Relaxed structures from a DFT study of an O vacancy in amorphous In-Zn oxide (In:Zn = 1:5)

They can include metastable forms and reference structures, such as a clean host or a free molecule. Learned potentials proposed many of the starting structures, and made any amorphous part.

A periodic cell (In12O77Zn60), relaxed in r2SCAN:
149
Lattice="12.2896 0 0 0 12.2896 0 0 0 12.2896" pbc="T T T"
Zn 5.7 0.295 0.02
O 3.811 0.58 0.136
Zn 6.859 3.283 0.101
O 0.781 8.048 0.381
O 7.153 1.419 0.569
O 0.374 1.56 0.581
Zn 11.299 8.858 0.583
O 10.335 6.694 0.68
O 9.302 9.479 0.723
O 10.123 0.443 0.765
Zn 2.405 5.042 1
O 6.748 7.125 1.027
O 6.593 11.118 1.131
O 5.785 4.512 1.192
O 2.969 3.2 1.314
Zn 4.766 7.664 1.272
Zn 2.824 11.708 1.282
Zn 7.949 8.509 1.587
O 0.658 5.59 1.679
O 11.743 10.519 1.697
Zn 9.858 11.046 1.768
Zn 11.106 1.592 1.962
O 3.355 6.545 2.022
Zn 1.494 7.356 2.045
Zn 1.451 2.211 2.107
Zn 7.729 0.445 2.16
Zn 7.157 5.548 2.152
Zn 4.673 3.437 2.36
Zn 10.427 6.835 2.526
O 4.867 9.025 2.703
Zn 6.259 10.413 2.886
O 10.736 3.126 3.022
O 2.821 11.252 3.083
O 0.263 0.905 3.194
In 8.866 3.953 3.421
O 1.375 8.67 3.44
O 7.536 8.955 3.383
O 9.007 11.646 3.368
O 4.601 1.846 3.479
O 8.01 1.926 3.457
Zn 0.18 4.905 3.458
Zn 3.174 9.347 3.472
Zn 12.103 9.849 3.469
O 10.588 8.557 3.657
O 1.329 3.261 3.765
Zn 3.451 6.051 3.944
O 10.745 5.755 4.027
Zn 4.175 0 4.062
Zn 9.13 9.814 4.122
O 4.439 4.436 4.172
Zn 5.666 8.03 4.167
O 5.994 11.745 4.276
Zn 1.345 12.076 4.255
Zn 6.401 1.515 4.492
Zn 11.941 2.471 4.51
O 1.602 5.823 4.644
O 6.76 6.483 4.639
Zn 9.237 0.84 4.694
In 3.117 2.784 4.808
O 3.688 7.815 4.944
Zn 1.724 7.731 5.139
Zn 10.965 7.378 5.211
O 0.117 10.797 5.221
O 2.802 0.653 5.317
In 6.093 4.706 5.548
O 8.282 3.995 5.645
O 10.779 1.498 5.726
O 5.993 9.097 5.896
O 7.827 0.631 6.031
O 5.826 2.63 6.029
In 7.714 7.824 6.027
O 8.683 9.757 5.989
O 11.583 4.1 6.12
In 6.77 11.08 6.232
Zn 9.845 5.005 6.278
O 0.23 7.576 6.351
Zn 11.686 12.235 6.367
O 9.556 6.933 6.499
O 2.258 3.484 6.568
In 0.953 5.26 6.559
Zn 4.263 8.74 6.689
Zn 0.547 9.508 6.666
O 2.573 9.764 6.767
Zn 2.763 11.757 6.957
O 5.038 5.603 7.108
O 4.859 11.79 7.136
In 7.779 2.422 7.174
Zn 4.997 1.395 7.347
Zn 11.048 2.75 7.432
O 1.041 0.487 7.525
Zn 3.601 4.548 7.7
Zn 9.418 10.207 7.723
O 10.658 11.639 7.917
O 7.352 7.341 8.101
In 1.935 2.234 8.33
O 2.018 5.548 8.304
O 7.495 10.646 8.258
O 4.008 2.708 8.423
O 10.089 4.984 8.424
O 9.473 2.287 8.491
O 6.566 1.396 8.637
O 7.103 4.071 8.598
Zn 6.205 5.82 8.633
O 0.42 9.78 8.581
In 9.319 6.885 8.747
O 4.783 9.018 8.67
Zn 2.377 9.517 8.767
O 0.096 3.148 8.892
Zn 6.738 8.987 8.939
Zn 4.746 11.021 8.967
Zn 0.197 11.652 8.952
O 2.841 11.427 9.145
O 9.832 8.852 9.166
Zn 10.03 0.605 9.255
Zn 5.719 2.939 9.462
Zn 11.743 4.962 9.467
Zn 7.16 12.125 9.511
Zn 8.774 3.943 9.62
Zn 11.799 8.624 9.807
Zn 1.877 6.34 10.051
O 2.456 8.201 10.133
O 12.157 6.744 10.19
Zn 4.379 7.919 10.296
O 11.749 0.534 10.364
O 5.567 6.385 10.438
O 2.144 1.911 10.486
O 8.659 6.006 10.591
O 5.661 11.486 10.624
O 8.803 12.073 10.567
Zn 2.749 0.005 10.816
O 7.284 8.96 10.88
In 9.161 9.981 10.932
In 0.153 2.477 10.996
O 5.202 3.192 11.246
O 11.279 9.998 11.202
O 11.544 4.34 11.392
O 2.822 5.325 11.427
Zn 7.231 7.003 11.377
O 8.68 3.316 11.536
Zn 4.726 5.078 11.634
Zn 3.458 2.499 11.841
Zn 8.871 1.332 11.86
Zn 9.734 5.043 11.949
Zn 2.205 9.108 11.855
Zn 5.901 9.978 11.917
O 4.297 8.858 12.078
O 1.781 11.033 12.075
Zn 12.177 6.196 12.196
In 12.053 11.778 12.242

A periodic cell (In12O77Zn60), relaxed in HSE06:
149
Lattice="12.2896 0 0 0 12.2896 0 0 0 12.2896" pbc="T T T"
Zn 5.695 0.28 0.02
O 3.807 0.573 0.142
Zn 6.849 3.258 0.083
O 0.777 8.055 0.387
O 7.151 1.403 0.562
O 0.369 1.565 0.568
Zn 11.319 8.893 0.587
O 10.317 6.649 0.705
O 9.314 9.477 0.714
O 10.128 0.436 0.754
Zn 2.415 5.056 0.987
O 6.758 7.126 1.017
O 6.58 11.109 1.138
O 5.785 4.494 1.175
O 2.967 3.211 1.31
Zn 4.773 7.679 1.277
Zn 2.813 11.692 1.274
Zn 7.953 8.515 1.58
O 0.672 5.597 1.678
O 11.756 10.542 1.701
Zn 9.868 11.046 1.762
Zn 11.112 1.583 1.954
O 3.369 6.547 2.028
Zn 1.513 7.36 2.035
Zn 1.441 2.239 2.099
Zn 7.156 5.532 2.115
Zn 7.715 0.436 2.162
Zn 4.662 3.453 2.369
Zn 10.428 6.809 2.546
O 4.87 9.017 2.718
Zn 6.249 10.411 2.895
O 10.681 3.092 3.025
O 2.83 11.252 3.08
O 0.281 0.925 3.182
In 8.823 3.909 3.416
O 1.387 8.662 3.439
O 7.532 8.956 3.372
O 9.009 11.638 3.358
O 4.58 1.865 3.497
O 7.978 1.909 3.459
Zn 0.226 4.943 3.474
Zn 3.183 9.351 3.494
Zn 12.111 9.831 3.469
O 10.583 8.561 3.649
O 1.319 3.276 3.769
Zn 3.472 6.063 3.951
Zn 4.164 0.019 4.061
O 10.793 5.763 4.053
Zn 9.116 9.809 4.124
O 4.445 4.439 4.188
Zn 5.687 8.044 4.188
Zn 1.35 12.087 4.244
O 5.981 11.746 4.283
Zn 6.384 1.512 4.509
Zn 11.915 2.481 4.491
Zn 9.221 0.831 4.696
O 1.635 5.82 4.675
O 6.762 6.496 4.699
In 3.098 2.794 4.805
O 3.701 7.825 4.955
Zn 1.737 7.728 5.14
Zn 10.967 7.396 5.218
O 0.129 10.808 5.214
O 2.795 0.668 5.32
O 8.281 3.987 5.64
In 6.094 4.71 5.56
O 10.778 1.49 5.717
O 6.006 9.111 5.911
O 7.818 0.628 6.039
O 5.842 2.641 6.039
O 8.682 9.748 5.992
O 11.587 4.108 6.132
In 7.718 7.829 6.054
Zn 9.848 5.017 6.243
In 6.763 11.087 6.237
O 0.24 7.596 6.339
Zn 11.691 12.239 6.367
O 9.556 6.939 6.505
O 2.256 3.474 6.567
In 0.956 5.244 6.558
Zn 4.273 8.755 6.697
Zn 0.554 9.517 6.667
O 2.579 9.767 6.773
Zn 2.764 11.758 6.955
O 5.042 5.578 7.122
O 4.859 11.795 7.138
In 7.779 2.421 7.173
Zn 5.008 1.399 7.343
Zn 11.047 2.759 7.432
O 1.049 0.493 7.534
Zn 3.591 4.539 7.699
Zn 9.414 10.204 7.725
O 10.662 11.632 7.91
O 7.364 7.342 8.111
O 7.492 10.648 8.247
In 1.928 2.234 8.332
O 2.003 5.54 8.293
O 3.991 2.693 8.417
O 10.09 4.99 8.425
O 9.47 2.281 8.475
O 6.574 1.394 8.632
O 7.1 4.062 8.598
Zn 6.217 5.818 8.631
O 0.416 9.781 8.582
In 9.321 6.877 8.748
O 4.795 9.021 8.679
Zn 2.369 9.529 8.769
O 0.101 3.142 8.895
Zn 6.748 8.992 8.941
Zn 0.194 11.654 8.946
Zn 4.738 11.02 8.965
Zn 10.034 0.6 9.243
O 9.826 8.841 9.174
O 2.842 11.428 9.156
Zn 5.709 2.928 9.444
Zn 11.728 4.957 9.481
Zn 7.163 12.12 9.506
Zn 8.771 3.94 9.61
Zn 11.793 8.623 9.803
Zn 1.871 6.347 10.037
O 2.459 8.204 10.126
O 12.158 6.741 10.202
Zn 4.378 7.924 10.3
O 11.75 0.538 10.364
O 5.57 6.388 10.432
O 2.136 1.916 10.484
O 8.665 6.002 10.586
O 5.666 11.486 10.618
O 8.809 12.06 10.553
Zn 2.735 0.013 10.822
O 7.3 8.967 10.882
In 9.17 9.98 10.934
In 0.154 2.472 10.989
O 5.194 3.183 11.23
O 11.276 10.01 11.199
O 11.543 4.32 11.392
O 2.828 5.343 11.42
Zn 7.235 7.006 11.364
O 8.674 3.303 11.526
Zn 4.726 5.066 11.602
Zn 3.457 2.489 11.847
Zn 2.197 9.107 11.841
Zn 8.864 1.317 11.858
Zn 5.904 9.979 11.905
Zn 9.727 5.02 11.951
O 4.298 8.862 12.079
O 1.765 11.035 12.072
Zn 12.153 6.2 12.211
In 12.046 11.788 12.236

A periodic cell (In12O77Zn60), relaxed in r2SCAN:
149
Lattice="12.2896 0 0 0 12.2896 0 0 0 12.2896" pbc="T T T"
Zn 5.772 0.119 0.093
Zn 6.83 3.229 0.142
O 3.876 0.509 0.162
O 0.748 8.04 0.38
O 7.139 1.35 0.633
O 0.351 1.529 0.594
Zn 11.275 8.853 0.563
O 10.329 6.678 0.668
O 9.309 9.49 0.704
O 9.972 0.54 0.903
Zn 2.4 5.018 0.989
O 6.707 7.183 1.016
O 6.611 10.792 0.989
O 5.803 4.519 1.202
O 2.974 3.174 1.311
Zn 4.73 7.67 1.284
Zn 2.839 11.662 1.291
Zn 7.71 8.79 1.457
O 0.655 5.564 1.655
O 11.734 10.538 1.683
Zn 9.848 11.031 1.775
Zn 11.127 1.647 1.985
O 3.331 6.532 2.018
Zn 1.469 7.334 2.04
Zn 1.468 2.191 2.122
Zn 7.177 5.613 2.128
Zn 8.121 0.742 2.169
Zn 4.675 3.459 2.369
Zn 10.334 6.937 2.507
O 4.836 9.071 2.687
Zn 6.211 10.535 2.847
O 10.822 3.22 3.031
O 2.818 11.264 3.105
O 0.257 0.91 3.207
O 7.487 9.046 3.349
Zn 0.098 4.872 3.403
O 1.35 8.677 3.412
O 9.062 11.703 3.401
O 4.621 1.867 3.488
In 8.962 4.115 3.481
Zn 3.154 9.347 3.489
Zn 12.088 9.863 3.465
O 8.113 2.065 3.571
O 10.563 8.588 3.659
O 1.352 3.258 3.767
Zn 3.425 6.057 3.94
O 10.658 5.784 3.985
Zn 4.168 0.029 4.077
Zn 5.708 8.1 4.123
Zn 9.084 9.836 4.106
O 4.432 4.456 4.175
O 5.992 11.788 4.278
Zn 1.343 12.081 4.265
Zn 6.436 1.539 4.467
Zn 11.982 2.474 4.535
O 1.548 5.818 4.601
O 6.755 6.519 4.627
Zn 9.273 0.857 4.779
In 3.13 2.798 4.818
O 3.66 7.818 4.929
Zn 1.689 7.723 5.103
Zn 10.933 7.377 5.202
O 0.113 10.802 5.218
O 2.792 0.671 5.33
In 6.092 4.733 5.536
O 8.271 4.061 5.69
O 10.829 1.515 5.763
O 5.981 9.103 5.897
O 5.832 2.646 6.02
In 7.705 7.825 6.039
O 8.67 9.761 5.983
O 7.829 0.641 6.056
O 11.558 4.131 6.135
In 6.766 11.085 6.22
O 0.21 7.58 6.328
Zn 9.827 5.026 6.376
Zn 11.705 12.224 6.387
In 0.949 5.267 6.535
O 9.557 6.961 6.529
O 2.244 3.481 6.573
Zn 4.242 8.717 6.663
Zn 0.543 9.5 6.655
O 2.564 9.774 6.754
Zn 2.754 11.76 6.958
O 5.024 5.608 7.099
O 4.854 11.799 7.115
In 7.763 2.448 7.182
Zn 5.001 1.404 7.331
Zn 11.057 2.752 7.442
O 1.037 0.482 7.553
Zn 3.591 4.55 7.694
Zn 9.411 10.203 7.716
O 10.642 11.644 7.92
O 7.342 7.319 8.098
O 7.483 10.634 8.249
In 1.942 2.226 8.347
O 2.008 5.555 8.286
O 4.006 2.709 8.422
O 9.466 2.304 8.496
O 10.068 4.994 8.455
O 6.558 1.393 8.637
O 7.081 4.06 8.617
Zn 6.188 5.805 8.627
O 0.4 9.785 8.569
O 4.757 8.984 8.652
Zn 2.361 9.516 8.747
In 9.302 6.896 8.784
O 0.102 3.137 8.907
Zn 6.713 8.97 8.907
Zn 4.737 10.995 8.919
Zn 0.174 11.648 8.973
O 2.841 11.414 9.141
Zn 10.01 0.616 9.243
O 9.834 8.86 9.168
Zn 5.705 2.92 9.48
Zn 11.725 4.942 9.482
Zn 7.137 12.11 9.497
Zn 8.745 3.951 9.643
Zn 11.803 8.619 9.802
Zn 1.842 6.313 10.043
O 2.397 8.183 10.093
O 12.127 6.73 10.193
Zn 4.31 7.841 10.245
O 11.715 0.529 10.393
O 5.545 6.357 10.428
O 2.153 1.87 10.512
O 8.633 5.976 10.605
O 5.633 11.456 10.589
O 8.786 12.076 10.56
O 7.293 8.915 10.825
Zn 2.808 12.253 10.827
In 9.147 9.982 10.922
In 0.162 2.462 11.008
O 11.28 10.012 11.191
O 5.199 3.168 11.268
O 11.517 4.308 11.399
O 2.811 5.322 11.417
Zn 7.204 6.977 11.388
O 8.64 3.296 11.554
Zn 4.713 5.054 11.636
Zn 8.839 1.335 11.806
Zn 2.173 9.072 11.836
Zn 5.79 9.856 11.761
Zn 3.492 2.422 11.871
Zn 9.711 5.026 11.975
O 4.211 8.772 12.037
O 1.797 11.014 12.076
Zn 12.153 6.18 12.201
In 12.078 11.762 12.248

A periodic cell (In12O77Zn60), relaxed in HSE06:
149
Lattice="12.2896 0 0 0 12.2896 0 0 0 12.2896" pbc="T T T"
Zn 5.772 0.109 0.097
Zn 6.819 3.212 0.126
O 3.876 0.504 0.165
O 0.743 8.048 0.387
O 7.132 1.343 0.633
O 0.345 1.52 0.578
Zn 11.282 8.877 0.565
O 10.322 6.66 0.681
O 9.31 9.502 0.697
O 9.941 0.561 0.923
Zn 2.406 5.029 0.976
O 6.713 7.186 1.011
O 6.585 10.776 0.996
O 5.81 4.504 1.196
O 2.975 3.182 1.306
Zn 4.735 7.683 1.289
Zn 2.847 11.639 1.284
Zn 7.699 8.812 1.447
O 0.662 5.563 1.651
O 11.739 10.561 1.679
Zn 9.855 11.043 1.769
Zn 11.141 1.646 1.976
O 3.34 6.531 2.021
Zn 1.48 7.33 2.031
Zn 1.467 2.208 2.113
Zn 7.177 5.6 2.104
Zn 8.149 0.772 2.169
Zn 4.667 3.474 2.378
Zn 10.315 6.926 2.519
O 4.84 9.057 2.706
Zn 6.206 10.528 2.862
O 10.809 3.212 3.032
O 2.838 11.26 3.102
O 0.282 0.919 3.19
O 7.488 9.046 3.342
Zn 0.105 4.88 3.4
O 1.36 8.673 3.404
O 9.072 11.697 3.402
O 4.61 1.884 3.506
In 8.962 4.108 3.493
Zn 3.163 9.346 3.514
Zn 12.092 9.846 3.461
O 8.108 2.069 3.583
O 10.559 8.591 3.653
O 1.349 3.262 3.768
Zn 3.432 6.061 3.944
O 10.666 5.781 3.992
Zn 4.165 0.048 4.078
Zn 5.728 8.107 4.143
Zn 9.075 9.834 4.112
O 4.435 4.458 4.193
O 5.988 11.791 4.285
Zn 1.357 12.082 4.251
Zn 6.435 1.54 4.478
Zn 11.974 2.465 4.515
O 1.557 5.809 4.612
O 6.757 6.527 4.682
Zn 9.262 0.851 4.787
In 3.116 2.804 4.813
O 3.66 7.819 4.94
Zn 1.688 7.71 5.09
Zn 10.924 7.378 5.205
O 0.13 10.808 5.208
O 2.789 0.682 5.331
In 6.093 4.735 5.548
O 8.271 4.059 5.697
O 10.84 1.504 5.754
O 5.989 9.115 5.909
O 5.851 2.655 6.027
O 8.664 9.754 5.987
O 7.822 0.639 6.066
O 11.554 4.143 6.149
In 7.706 7.83 6.064
In 6.76 11.09 6.224
O 0.211 7.593 6.308
Zn 9.821 5.037 6.385
Zn 11.716 12.22 6.386
In 0.951 5.248 6.523
O 9.554 6.971 6.541
O 2.242 3.469 6.568
Zn 4.247 8.728 6.667
Zn 0.553 9.501 6.653
O 2.569 9.777 6.76
Zn 2.757 11.76 6.955
O 5.028 5.583 7.112
O 4.855 11.805 7.116
In 7.762 2.449 7.184
Zn 5.013 1.41 7.326
Zn 11.062 2.75 7.435
O 1.046 0.486 7.56
Zn 3.579 4.541 7.689
Zn 9.406 10.202 7.717
O 10.647 11.637 7.913
O 7.35 7.322 8.108
O 7.479 10.638 8.24
In 1.935 2.227 8.348
O 1.988 5.542 8.268
O 3.988 2.695 8.416
O 9.467 2.298 8.478
O 10.061 5.005 8.464
O 6.565 1.394 8.634
O 7.078 4.053 8.618
Zn 6.2 5.804 8.626
O 0.397 9.781 8.568
O 4.766 8.989 8.66
Zn 2.353 9.525 8.749
In 9.297 6.896 8.794
O 0.105 3.125 8.909
Zn 6.72 8.976 8.909
Zn 4.729 10.996 8.918
Zn 0.173 11.647 8.966
Zn 10.014 0.61 9.231
O 9.826 8.854 9.179
O 2.84 11.413 9.152
Zn 5.693 2.911 9.464
Zn 11.71 4.932 9.493
Zn 7.137 12.107 9.493
Zn 8.74 3.949 9.637
Zn 11.796 8.616 9.798
Zn 1.837 6.317 10.022
O 2.401 8.181 10.083
O 12.129 6.724 10.199
Zn 4.311 7.846 10.246
O 11.715 0.524 10.398
O 5.547 6.361 10.422
O 2.144 1.874 10.511
O 8.636 5.98 10.606
O 5.637 11.46 10.583
O 8.792 12.07 10.551
O 7.304 8.926 10.827
Zn 2.801 12.261 10.831
In 9.153 9.985 10.925
In 0.158 2.453 11
O 11.276 10.02 11.19
O 5.19 3.166 11.253
O 11.515 4.286 11.397
O 2.813 5.337 11.409
Zn 7.203 6.985 11.381
O 8.632 3.29 11.543
Zn 4.709 5.046 11.603
Zn 5.788 9.86 11.747
Zn 8.824 1.327 11.804
Zn 2.171 9.06 11.825
Zn 3.491 2.414 11.875
Zn 9.709 5.016 11.975
O 4.211 8.773 12.036
O 1.795 11.008 12.074
Zn 12.137 6.187 12.21
In 12.093 11.758 12.24
